Relaxed structures from a DFT study of As substituting for Si at the (211) twin boundary in C11b MoSi2

They can include metastable forms and reference structures, such as a clean host or a free molecule. Learned potentials proposed many of the starting structures, and made any amorphous part.

A periodic cell (1 As, 54 Mo and 107 Si atoms), relaxed in r2SCAN with the first 27 atoms held:
162
Lattice="9.3072 3.9741 0 -2.8638 7.9482 0 0 0 25.7905" pbc="T T T"
Si 2.416 1.408 0
Mo 4.375 2.888 0
Si -0.39 4.099 0
Si 6.769 4.099 0
Si 4.564 5.382 0
Mo -0.637 6.862 0
Mo 6.523 6.862 0
Si 1.757 8.073 0
Si 6.712 9.357 0
Si 1.405 5.664 1.226
Si 8.564 5.664 1.226
Si 3.553 9.638 1.226
Mo 1.447 3.079 1.564
Mo 3.594 7.053 1.564
Mo 5.742 11.027 1.564
Si 3.587 4.451 1.991
Si -1.425 8.425 1.991
Si 5.735 8.425 1.991
Si 3.587 4.451 23.8
Si -1.425 8.425 23.8
Si 5.735 8.425 23.8
Mo 1.447 3.079 24.226
Mo 3.594 7.053 24.226
Mo 5.742 11.027 24.226
Si 1.405 5.664 24.564
Si 8.564 5.664 24.564
Si 3.553 9.638 24.564
Si 3.614 1.919 2.44
Si -1.398 5.893 2.441
Si 5.762 5.893 2.44
Mo 5.718 3.321 2.942
Mo 0.706 7.295 2.942
Mo 7.866 7.295 2.943
Si 0.691 4.713 3.42
Si 7.851 4.713 3.42
Si 2.839 8.687 3.418
Si 0.722 2.185 3.842
Si 2.87 6.158 3.841
Si 5.019 10.133 3.841
Mo 2.863 3.579 4.327
Mo -2.148 7.554 4.328
Mo 5.011 7.553 4.326
Si 5.006 4.989 4.821
Si -0.007 8.963 4.823
Si 7.153 8.964 4.823
Si 5.018 2.45 5.245
Si 0.006 6.425 5.247
Si 7.166 6.425 5.247
Mo 0.001 3.845 5.748
Mo 7.16 3.845 5.745
Mo 2.149 7.818 5.744
Si -0.004 1.266 6.209
Si 2.145 5.238 6.205
Si 4.294 9.215 6.202
Si 2.148 2.705 6.672
Si 4.297 6.681 6.67
Si 6.442 10.656 6.675
Mo 4.291 4.1 7.138
Mo -0.72 8.076 7.141
Mo 6.439 8.076 7.139
Si -0.729 5.495 7.636
Si 6.434 5.495 7.635
Si 1.423 9.468 7.633
Si -0.715 2.958 8.062
Si 6.448 2.957 8.058
Si 1.436 6.931 8.051
Mo 3.58 8.343 8.545
Mo 1.433 4.365 8.557
Mo 8.587 4.367 8.557
Si 1.42 1.788 9.041
Si 3.579 5.754 9.028
Si 5.716 9.736 9.041
Si 3.604 3.22 9.461
Si -1.422 7.21 9.472
Si 5.748 7.206 9.466
Mo -1.431 4.629 9.949
Mo 5.732 4.623 9.942
Mo 0.725 8.595 9.947
Si 0.668 6.019 10.4
Si 7.834 6.028 10.442
Si 2.83 10.004 10.444
Si 2.87 7.476 10.833
Si 0.706 3.495 10.898
Si 7.865 3.492 10.899
Mo 0.68 0.904 11.32
Mo 2.853 4.858 11.314
Mo 4.984 8.834 11.32
Si 2.881 2.278 11.678
Si -2.135 6.263 11.684
Si 5.042 6.252 11.674
Si -0.278 2.576 12.895
Si 4.698 3.836 12.895
Mo 7.085 5.05 12.895
Mo -0.06 5.066 12.895
As 1.936 6.519 12.895
Si 6.825 7.822 12.895
Si -0.378 7.854 12.894
Mo 2.073 9.037 12.895
Si 4.032 10.506 12.895
Si 2.881 2.278 14.112
Si -2.134 6.262 14.105
Si 5.043 6.252 14.117
Mo 0.681 0.903 14.47
Mo 2.853 4.858 14.476
Mo 4.984 8.834 14.47
Si 0.706 3.494 14.892
Si 7.865 3.492 14.891
Si 2.87 7.477 14.958
Si 7.834 6.028 15.348
Si 2.83 10.004 15.346
Si 0.669 6.019 15.391
Mo -1.431 4.628 15.841
Mo 5.732 4.623 15.847
Mo 0.726 8.595 15.843
Si 3.604 3.22 16.33
Si -1.421 7.21 16.318
Si 5.748 7.206 16.324
Si 1.421 1.788 16.748
Si 5.717 9.736 16.749
Si 3.579 5.754 16.762
Mo 1.433 4.365 17.233
Mo 8.587 4.367 17.233
Mo 3.58 8.343 17.245
Si -0.714 2.957 17.728
Si 6.448 2.957 17.732
Si 1.437 6.931 17.739
Si -0.729 5.495 18.154
Si 6.434 5.495 18.155
Si 1.423 9.467 18.157
Mo -0.72 8.076 18.649
Mo 4.292 4.1 18.652
Mo 6.44 8.076 18.651
Si 2.148 2.705 19.118
Si 4.297 6.681 19.121
Si 6.443 10.656 19.115
Si -0.004 1.266 19.581
Si 2.145 5.238 19.585
Si 4.295 9.215 19.588
Mo 0.001 3.845 20.042
Mo 7.16 3.845 20.045
Mo 2.149 7.818 20.046
Si 5.019 2.45 20.545
Si 0.006 6.425 20.543
Si 7.166 6.425 20.543
Si 5.006 4.989 20.969
Si -0.007 8.963 20.967
Si 7.153 8.964 20.967
Mo 2.864 3.579 21.463
Mo -2.148 7.554 21.462
Mo 5.012 7.554 21.464
Si 0.723 2.184 21.948
Si 2.871 6.158 21.949
Si 5.019 10.133 21.949
Si 0.691 4.713 22.37
Si 7.851 4.713 22.37
Si 2.839 8.687 22.372
Mo 5.719 3.321 22.849
Mo 0.707 7.295 22.848
Mo 7.867 7.295 22.848
Si 3.614 1.919 23.35
Si -1.398 5.894 23.349
Si 5.762 5.893 23.35

A periodic cell (54 Mo and 108 Si atoms), relaxed in r2SCAN with the first 27 atoms held:
162
Lattice="9.3072 3.9741 0 -2.8638 7.9482 0 0 0 25.7905" pbc="T T T"
Si 2.416 1.408 0
Mo 4.375 2.888 0
Si -0.39 4.099 0
Si 6.769 4.099 0
Si 4.564 5.382 0
Mo -0.637 6.862 0
Mo 6.523 6.862 0
Si 1.757 8.073 0
Si 6.712 9.357 0
Si 1.405 5.664 1.226
Si 8.564 5.664 1.226
Si 3.553 9.638 1.226
Mo 1.447 3.079 1.564
Mo 3.594 7.053 1.564
Mo 5.742 11.027 1.564
Si 3.587 4.451 1.991
Si -1.425 8.425 1.991
Si 5.735 8.425 1.991
Si 3.587 4.451 23.8
Si -1.425 8.425 23.8
Si 5.735 8.425 23.8
Mo 1.447 3.079 24.226
Mo 3.594 7.053 24.226
Mo 5.742 11.027 24.226
Si 1.405 5.664 24.564
Si 8.564 5.664 24.564
Si 3.553 9.638 24.564
Si 3.614 1.919 2.445
Si -1.398 5.894 2.445
Si 5.762 5.894 2.445
Mo 5.719 3.321 2.945
Mo 0.707 7.295 2.945
Mo 7.867 7.295 2.945
Si 0.692 4.713 3.423
Si 7.852 4.713 3.423
Si 2.84 8.687 3.423
Si 0.724 2.185 3.846
Si 2.872 6.159 3.846
Si 5.02 10.133 3.846
Mo 2.865 3.579 4.33
Mo -2.147 7.554 4.33
Mo 5.012 7.553 4.33
Si 5.006 4.99 4.828
Si -0.005 8.964 4.828
Si 7.154 8.964 4.828
Si 5.02 2.451 5.253
Si 0.008 6.425 5.253
Si 7.167 6.425 5.253
Mo 0.003 3.845 5.751
Mo 7.162 3.845 5.751
Mo 2.151 7.819 5.751
Si -0.001 1.266 6.215
Si 2.147 5.24 6.215
Si 4.295 9.214 6.215
Si 2.15 2.707 6.681
Si 4.298 6.681 6.681
Si 6.446 10.655 6.681
Mo 4.294 4.102 7.144
Mo -0.718 8.076 7.144
Mo 6.442 8.076 7.144
Si -0.723 5.496 7.643
Si 6.436 5.496 7.643
Si 1.425 9.47 7.643
Si -0.71 2.957 8.068
Si 6.45 2.957 8.068
Si 1.438 6.931 8.068
Mo 1.432 4.367 8.565
Mo 8.591 4.367 8.565
Mo 3.58 8.341 8.565
Si 1.425 1.788 9.049
Si 3.573 5.762 9.049
Si 5.721 9.736 9.049
Si 3.604 3.233 9.473
Si -1.407 7.207 9.473
Si 5.752 7.207 9.473
Mo -1.422 4.626 9.951
Mo 5.737 4.626 9.951
Mo 0.726 8.6 9.951
Si 0.683 6.027 10.451
Si 7.842 6.027 10.451
Si 2.831 10.001 10.451
Si 0.711 3.495 10.905
Si 7.87 3.495 10.905
Si 2.858 7.469 10.904
Mo 0.702 0.893 11.33
Mo 2.85 4.867 11.33
Mo 4.998 8.841 11.33
Si 2.891 2.283 11.672
Si -2.121 6.258 11.672
Si 5.038 6.258 11.672
Si -0.266 2.564 12.895
Si 4.689 3.846 12.894
Mo -0.076 5.057 12.895
Mo 7.083 5.057 12.896
Si 1.882 6.538 12.896
Si -0.322 7.82 12.895
Si 6.837 7.821 12.894
Mo 2.073 9.031 12.896
Si 4.03 10.512 12.895
Si 2.89 2.282 14.118
Si -2.122 6.256 14.118
Si 5.038 6.256 14.118
Mo 0.702 0.891 14.461
Mo 2.85 4.865 14.461
Mo 4.997 8.839 14.461
Si 0.71 3.494 14.886
Si 7.87 3.494 14.886
Si 2.858 7.468 14.886
Si 0.683 6.026 15.34
Si 7.842 6.026 15.34
Si 2.83 10 15.339
Mo -1.423 4.625 15.839
Mo 5.737 4.625 15.839
Mo 0.725 8.599 15.839
Si 3.604 3.232 16.318
Si -1.408 7.206 16.317
Si 5.752 7.206 16.318
Si 1.425 1.786 16.741
Si 3.573 5.76 16.741
Si 5.721 9.735 16.741
Mo 1.431 4.366 17.226
Mo 8.591 4.366 17.226
Mo 3.579 8.34 17.226
Si -0.71 2.956 17.723
Si 6.45 2.956 17.723
Si 1.438 6.93 17.723
Si -0.723 5.495 18.147
Si 6.436 5.495 18.147
Si 1.425 9.469 18.148
Mo 4.294 4.101 18.646
Mo -0.718 8.075 18.646
Mo 6.442 8.075 18.646
Si 2.15 2.706 19.109
Si 4.298 6.68 19.11
Si 6.445 10.655 19.109
Si -0.001 1.265 19.576
Si 2.147 5.239 19.576
Si 4.295 9.213 19.576
Mo 0.003 3.844 20.039
Mo 7.162 3.844 20.039
Mo 2.151 7.818 20.039
Si 5.02 2.45 20.537
Si 0.008 6.424 20.537
Si 7.168 6.425 20.537
Si 5.006 4.989 20.962
Si -0.005 8.963 20.962
Si 7.154 8.963 20.962
Mo 2.865 3.579 21.46
Mo -2.147 7.553 21.46
Mo 5.013 7.553 21.46
Si 0.724 2.184 21.945
Si 2.872 6.158 21.945
Si 5.02 10.132 21.945
Si 0.692 4.713 22.367
Si 7.852 4.713 22.367
Si 2.84 8.687 22.367
Mo 5.719 3.321 22.846
Mo 0.707 7.295 22.846
Mo 7.867 7.295 22.846
Si 3.614 1.919 23.346
Si -1.398 5.893 23.345
Si 5.762 5.893 23.346

A slab (1 As, 54 Mo and 107 Si atoms), relaxed in r2SCAN with the first 27 atoms held:
162
Lattice="9.3072 3.9741 0 -2.8638 7.9482 0 0 0 37.88" pbc="T T F"
Si 3.594 4.459 16.245
Si -1.418 8.433 16.245
Si 5.742 8.433 16.245
Mo 1.453 3.088 16.674
Mo 3.601 7.062 16.674
Mo 5.749 11.036 16.674
Si 1.408 5.668 17.004
Si 8.568 5.668 17.004
Si 3.556 9.642 17.004
Si 2.414 1.414 18.241
Mo 4.373 2.893 18.238
Si -0.395 4.103 18.222
Si 6.764 4.103 18.222
Si 4.562 5.388 18.241
Mo -0.639 6.867 18.238
Mo 6.521 6.867 18.238
Si 1.752 8.077 18.222
Si 6.71 9.362 18.241
Si 1.387 5.667 19.472
Si 8.547 5.667 19.472
Si 3.535 9.641 19.472
Mo 1.431 3.083 19.799
Mo 3.579 7.056 19.799
Mo 5.727 11.031 19.799
Si 3.576 4.454 20.228
Si -1.435 8.428 20.228
Si 5.724 8.428 20.228
Si 2.682 2.358 6.5
Si 4.83 6.332 6.5
Si 6.977 10.307 6.5
Mo 0.689 0.852 6.986
Mo 2.837 4.826 6.986
Mo 4.985 8.8 6.986
Si 0.677 3.493 7.382
Si 7.836 3.493 7.382
Si 2.825 7.467 7.382
Si 0.742 5.977 7.827
Si 7.901 5.977 7.827
Si 2.89 9.951 7.827
Mo -1.43 4.635 8.3
Mo 5.73 4.635 8.3
Mo 0.718 8.609 8.3
Si 3.605 3.22 8.678
Si -1.406 7.194 8.678
Si 5.753 7.194 8.678
Si 1.425 1.798 9.207
Si 3.573 5.772 9.207
Si 5.721 9.747 9.207
Mo 1.433 4.366 9.72
Mo 8.592 4.366 9.72
Mo 3.58 8.34 9.72
Si -0.712 2.966 10.15
Si 6.447 2.966 10.15
Si 1.436 6.94 10.15
Si -0.714 5.508 10.583
Si 6.445 5.508 10.583
Si 1.433 9.482 10.583
Mo 4.307 4.11 11.089
Mo -0.705 8.084 11.089
Mo 6.455 8.084 11.089
Si 2.161 2.71 11.556
Si 4.309 6.684 11.556
Si 6.457 10.659 11.556
Si 0.007 1.279 12.024
Si 2.155 5.253 12.024
Si 4.303 9.227 12.024
Mo 0.008 3.852 12.501
Mo 7.167 3.852 12.501
Mo 2.155 7.826 12.501
Si 5.029 2.456 12.981
Si 0.018 6.43 12.981
Si 7.177 6.43 12.981
Si 5.014 4.998 13.399
Si 0.003 8.972 13.399
Si 7.162 8.972 13.399
Mo 2.876 3.588 13.909
Mo -2.136 7.562 13.909
Mo 5.023 7.562 13.909
Si 0.733 2.193 14.389
Si 2.881 6.167 14.389
Si 5.028 10.141 14.389
Si 0.699 4.723 14.807
Si 7.859 4.723 14.807
Si 2.847 8.697 14.807
Mo 5.726 3.331 15.302
Mo 0.714 7.305 15.302
Mo 7.874 7.305 15.302
Si 3.62 1.927 15.788
Si -1.392 5.901 15.788
Si 5.768 5.901 15.788
Si 3.602 1.924 20.685
Si -1.409 5.898 20.685
Si 5.75 5.898 20.685
Mo 5.708 3.325 21.183
Mo 0.696 7.299 21.182
Mo 7.855 7.299 21.183
Si 0.68 4.717 21.666
Si 7.839 4.717 21.666
Si 2.828 8.691 21.666
Si 0.713 2.186 22.085
Si 2.861 6.16 22.085
Si 5.009 10.134 22.085
Mo 2.853 3.582 22.563
Mo -2.158 7.556 22.563
Mo 5.001 7.556 22.563
Si 4.992 4.995 23.071
Si -0.019 8.969 23.071
Si 7.14 8.969 23.071
Si 5.009 2.454 23.49
Si -0.002 6.428 23.489
Si 7.157 6.428 23.489
Mo -0.009 3.848 23.987
Mo 7.151 3.849 23.986
Mo 2.139 7.822 23.987
Si -0.012 1.27 24.46
Si 2.136 5.244 24.46
Si 4.285 9.218 24.458
Si 2.136 2.707 24.925
Si 4.283 6.681 24.928
Si 6.431 10.656 24.926
Mo 4.28 4.104 25.375
Mo -0.729 8.08 25.375
Mo 6.428 8.078 25.374
Si -0.727 5.505 25.853
Si 6.433 5.503 25.856
Si 1.424 9.478 25.854
Si -0.724 2.959 26.326
Si 6.435 2.96 26.325
Si 1.425 6.936 26.327
Mo 1.423 4.359 26.795
Mo 8.582 4.36 26.796
Mo 3.572 8.334 26.794
Si 1.412 1.783 27.303
Si 3.556 5.756 27.307
Si 5.705 9.732 27.302
Si 3.561 3.215 27.732
Si -1.449 7.194 27.733
Si 5.71 7.192 27.731
Mo -1.456 4.616 28.157
Mo 5.705 4.614 28.162
Mo 0.698 8.59 28.168
Si 0.683 6.014 28.666
Si 7.848 6.022 28.679
Si 2.842 10.001 28.677
Si 0.72 3.473 29.2
Si 7.884 3.476 29.206
Si 2.858 7.441 29.198
Mo 0.701 0.919 29.584
Mo 2.842 4.902 29.589
Mo 4.996 8.863 29.587
Si 5.021 6.229 30.047
Si 2.873 2.259 30.069
Si -2.141 6.227 30.054
Si 4.939 3.732 30.499
Si -0.047 7.71 30.481
Si 7.098 7.718 30.496
Mo -0.045 5.076 30.888
Mo 7.103 5.079 30.902
Mo 2.108 9.047 30.886
Si -0.221 2.613 31.384
Si 4.084 10.563 31.38
As 1.915 6.541 31.615

A slab (1 As, 54 Mo and 107 Si atoms), relaxed in r2SCAN with the first 27 atoms held:
162
Lattice="9.3072 3.9741 0 -2.8638 7.9482 0 0 0 37.88" pbc="T T F"
Si 3.594 4.459 16.245
Si -1.418 8.433 16.245
Si 5.742 8.433 16.245
Mo 1.453 3.088 16.674
Mo 3.601 7.062 16.674
Mo 5.749 11.036 16.674
Si 1.408 5.668 17.004
Si 8.568 5.668 17.004
Si 3.556 9.642 17.004
Si 2.414 1.414 18.241
Mo 4.373 2.893 18.238
Si -0.395 4.103 18.222
Si 6.764 4.103 18.222
Si 4.562 5.388 18.241
Mo -0.639 6.867 18.238
Mo 6.521 6.867 18.238
Si 1.752 8.077 18.222
Si 6.71 9.362 18.241
Si 1.387 5.667 19.472
Si 8.547 5.667 19.472
Si 3.535 9.641 19.472
Mo 1.431 3.083 19.799
Mo 3.579 7.056 19.799
Mo 5.727 11.031 19.799
Si 3.576 4.454 20.228
Si -1.435 8.428 20.228
Si 5.724 8.428 20.228
Si 2.681 2.358 6.5
Si 4.829 6.332 6.5
Si 6.977 10.306 6.5
Mo 0.689 0.852 6.986
Mo 2.837 4.826 6.986
Mo 4.985 8.8 6.986
Si 0.677 3.493 7.382
Si 7.836 3.493 7.382
Si 2.825 7.467 7.382
Si 0.742 5.976 7.827
Si 7.901 5.976 7.827
Si 2.89 9.951 7.827
Mo -1.43 4.635 8.3
Mo 5.729 4.635 8.3
Mo 0.718 8.609 8.3
Si 3.605 3.22 8.678
Si -1.406 7.194 8.678
Si 5.753 7.194 8.678
Si 1.425 1.798 9.207
Si 3.573 5.772 9.207
Si 5.721 9.746 9.207
Mo 1.432 4.366 9.721
Mo 8.592 4.366 9.72
Mo 3.58 8.34 9.721
Si -0.712 2.965 10.15
Si 6.447 2.965 10.15
Si 1.436 6.939 10.15
Si -0.715 5.507 10.583
Si 6.445 5.507 10.583
Si 1.433 9.481 10.583
Mo 4.307 4.109 11.09
Mo -0.705 8.084 11.09
Mo 6.455 8.084 11.089
Si 2.161 2.71 11.556
Si 4.309 6.684 11.556
Si 6.457 10.658 11.556
Si 0.007 1.279 12.024
Si 2.155 5.253 12.024
Si 4.303 9.227 12.024
Mo 0.007 3.852 12.501
Mo 7.167 3.852 12.501
Mo 2.155 7.826 12.501
Si 5.029 2.456 12.981
Si 0.017 6.43 12.981
Si 7.177 6.43 12.981
Si 5.014 4.998 13.399
Si 0.003 8.972 13.399
Si 7.162 8.972 13.399
Mo 2.875 3.588 13.909
Mo -2.136 7.562 13.909
Mo 5.023 7.562 13.909
Si 0.733 2.192 14.389
Si 2.88 6.166 14.389
Si 5.028 10.141 14.389
Si 0.699 4.723 14.807
Si 7.859 4.723 14.807
Si 2.847 8.697 14.807
Mo 5.726 3.33 15.302
Mo 0.714 7.305 15.302
Mo 7.874 7.305 15.302
Si 3.619 1.927 15.787
Si -1.392 5.901 15.787
Si 5.767 5.901 15.787
Si 3.602 1.924 20.684
Si -1.409 5.898 20.684
Si 5.751 5.897 20.683
Mo 5.708 3.325 21.184
Mo 0.696 7.299 21.184
Mo 7.855 7.299 21.183
Si 0.68 4.716 21.666
Si 7.839 4.716 21.665
Si 2.827 8.69 21.665
Si 0.713 2.186 22.085
Si 2.86 6.16 22.084
Si 5.009 10.134 22.084
Mo 2.852 3.581 22.563
Mo -2.158 7.556 22.565
Mo 5 7.556 22.562
Si 4.992 4.994 23.068
Si -0.019 8.968 23.07
Si 7.14 8.969 23.07
Si 5.009 2.453 23.489
Si -0.003 6.428 23.49
Si 7.158 6.428 23.488
Mo -0.009 3.848 23.987
Mo 7.151 3.848 23.988
Mo 2.138 7.822 23.989
Si -0.011 1.268 24.46
Si 2.135 5.244 24.46
Si 4.284 9.218 24.456
Si 2.134 2.705 24.924
Si 4.283 6.681 24.923
Si 6.431 10.656 24.927
Mo 4.281 4.103 25.373
Mo -0.728 8.079 25.38
Mo 6.427 8.078 25.374
Si -0.727 5.504 25.856
Si 6.434 5.504 25.853
Si 1.42 9.475 25.859
Si -0.725 2.959 26.323
Si 6.436 2.96 26.325
Si 1.422 6.936 26.329
Mo 1.423 4.357 26.795
Mo 8.584 4.359 26.801
Mo 3.566 8.334 26.791
Si 1.41 1.781 27.312
Si 3.559 5.761 27.293
Si 5.704 9.729 27.299
Si 3.571 3.221 27.709
Si -1.448 7.192 27.736
Si 5.711 7.189 27.727
Mo -1.453 4.612 28.156
Mo 5.708 4.617 28.159
Mo 0.687 8.583 28.193
Si 0.685 6.015 28.67
Si 7.85 6.025 28.682
Si 2.841 10 28.681
Si 0.713 3.48 29.208
Si 7.875 3.476 29.2
Si 2.867 7.45 29.192
Mo 0.701 0.92 29.59
Mo 2.85 4.899 29.569
Mo 4.987 8.855 29.577
Si 2.9 2.336 29.994
Si -2.187 6.185 30.034
Si 5.016 6.233 30.056
Si 4.968 3.755 30.503
Si 7.094 7.704 30.502
As -0.089 7.765 30.713
Mo -0.059 5.088 30.898
Mo 7.115 5.08 30.901
Mo 2.117 9.06 30.892
Si -0.212 2.627 31.387
Si 2.068 6.53 31.398
Si 4.101 10.556 31.392

A slab (1 As, 54 Mo and 107 Si atoms), relaxed in r2SCAN with the first 27 atoms held:
162
Lattice="9.3072 3.9741 0 -2.8638 7.9482 0 0 0 37.88" pbc="T T F"
Si 3.594 4.459 16.245
Si -1.418 8.433 16.245
Si 5.742 8.433 16.245
Mo 1.453 3.088 16.674
Mo 3.601 7.062 16.674
Mo 5.749 11.036 16.674
Si 1.408 5.668 17.004
Si 8.568 5.668 17.004
Si 3.556 9.642 17.004
Si 2.414 1.414 18.241
Mo 4.373 2.893 18.238
Si -0.395 4.103 18.222
Si 6.764 4.103 18.222
Si 4.562 5.388 18.241
Mo -0.639 6.867 18.238
Mo 6.521 6.867 18.238
Si 1.752 8.077 18.222
Si 6.71 9.362 18.241
Si 1.387 5.667 19.472
Si 8.547 5.667 19.472
Si 3.535 9.641 19.472
Mo 1.431 3.083 19.799
Mo 3.579 7.056 19.799
Mo 5.727 11.031 19.799
Si 3.576 4.454 20.228
Si -1.435 8.428 20.228
Si 5.724 8.428 20.228
Si 2.682 2.358 6.499
Si 4.829 6.332 6.499
Si 6.977 10.306 6.499
Mo 0.689 0.852 6.986
Mo 2.837 4.826 6.986
Mo 4.985 8.8 6.986
Si 0.677 3.493 7.381
Si 7.836 3.492 7.381
Si 2.825 7.467 7.381
Si 0.742 5.976 7.827
Si 7.901 5.976 7.827
Si 2.89 9.95 7.827
Mo -1.43 4.635 8.3
Mo 5.73 4.635 8.3
Mo 0.718 8.609 8.3
Si 3.605 3.22 8.677
Si -1.406 7.194 8.677
Si 5.753 7.194 8.677
Si 1.425 1.798 9.207
Si 3.573 5.772 9.207
Si 5.721 9.746 9.207
Mo 1.432 4.366 9.72
Mo 8.592 4.366 9.72
Mo 3.58 8.34 9.72
Si -0.712 2.965 10.15
Si 6.447 2.965 10.15
Si 1.436 6.939 10.15
Si -0.715 5.507 10.583
Si 6.445 5.507 10.583
Si 1.433 9.481 10.583
Mo 4.307 4.109 11.089
Mo -0.705 8.083 11.089
Mo 6.455 8.084 11.089
Si 2.161 2.71 11.556
Si 4.309 6.684 11.556
Si 6.457 10.658 11.556
Si 0.007 1.279 12.024
Si 2.155 5.253 12.024
Si 4.303 9.227 12.024
Mo 0.007 3.852 12.501
Mo 7.167 3.852 12.501
Mo 2.155 7.826 12.501
Si 5.029 2.456 12.981
Si 0.017 6.43 12.981
Si 7.177 6.43 12.981
Si 5.014 4.998 13.399
Si 0.003 8.972 13.399
Si 7.162 8.972 13.399
Mo 2.875 3.588 13.909
Mo -2.136 7.562 13.909
Mo 5.023 7.562 13.909
Si 0.732 2.192 14.389
Si 2.88 6.166 14.389
Si 5.028 10.141 14.389
Si 0.699 4.723 14.807
Si 7.858 4.723 14.807
Si 2.847 8.697 14.807
Mo 5.726 3.33 15.302
Mo 0.714 7.305 15.302
Mo 7.874 7.305 15.302
Si 3.619 1.927 15.787
Si -1.392 5.901 15.787
Si 5.767 5.901 15.787
Si 3.602 1.924 20.684
Si -1.409 5.898 20.684
Si 5.75 5.898 20.684
Mo 5.707 3.325 21.184
Mo 0.696 7.299 21.184
Mo 7.856 7.299 21.184
Si 0.68 4.716 21.665
Si 7.839 4.716 21.665
Si 2.827 8.69 21.665
Si 0.713 2.186 22.084
Si 2.861 6.161 22.084
Si 5.008 10.134 22.084
Mo 2.852 3.582 22.564
Mo -2.159 7.556 22.565
Mo 5 7.556 22.563
Si 4.992 4.995 23.069
Si -0.02 8.968 23.071
Si 7.139 8.969 23.07
Si 5.009 2.454 23.49
Si -0.002 6.428 23.488
Si 7.157 6.428 23.488
Mo -0.007 3.849 23.99
Mo 7.15 3.849 23.988
Mo 2.138 7.823 23.99
Si -0.012 1.269 24.458
Si 2.138 5.245 24.457
Si 4.283 9.218 24.459
Si 2.136 2.706 24.924
Si 4.282 6.682 24.926
Si 6.431 10.656 24.925
Mo 4.28 4.106 25.375
Mo -0.728 8.078 25.381
Mo 6.427 8.079 25.375
Si -0.729 5.506 25.852
Si 6.433 5.505 25.852
Si 1.422 9.476 25.859
Si -0.728 2.96 26.322
Si 6.434 2.961 26.326
Si 1.423 6.936 26.328
Mo 1.425 4.358 26.802
Mo 8.583 4.36 26.798
Mo 3.564 8.333 26.797
Si 1.412 1.779 27.299
Si 3.56 5.758 27.305
Si 5.697 9.731 27.297
Si 3.574 3.222 27.721
Si -1.453 7.194 27.738
Si 5.709 7.193 27.731
Mo -1.456 4.619 28.156
Mo 5.708 4.62 28.157
Mo 0.69 8.602 28.189
Si 0.696 6.017 28.663
Si 7.841 6.017 28.672
Si 2.842 9.998 28.681
Si 0.645 3.485 29.149
Si 7.879 3.464 29.209
Si 2.875 7.441 29.214
Mo 0.698 0.915 29.584
Mo 2.853 4.886 29.594
Mo 4.996 8.862 29.577
Si -2.152 6.216 30.066
Si 5.024 6.237 30.059
As 2.826 2.257 30.209
Si 5.014 3.784 30.504
Si -0.048 7.617 30.479
Si 7.097 7.715 30.504
Mo -0.039 5.063 30.885
Mo 7.133 5.077 30.896
Mo 2.104 9.042 30.903
Si -0.228 2.617 31.411
Si 1.968 6.568 31.411
Si 4.095 10.541 31.411
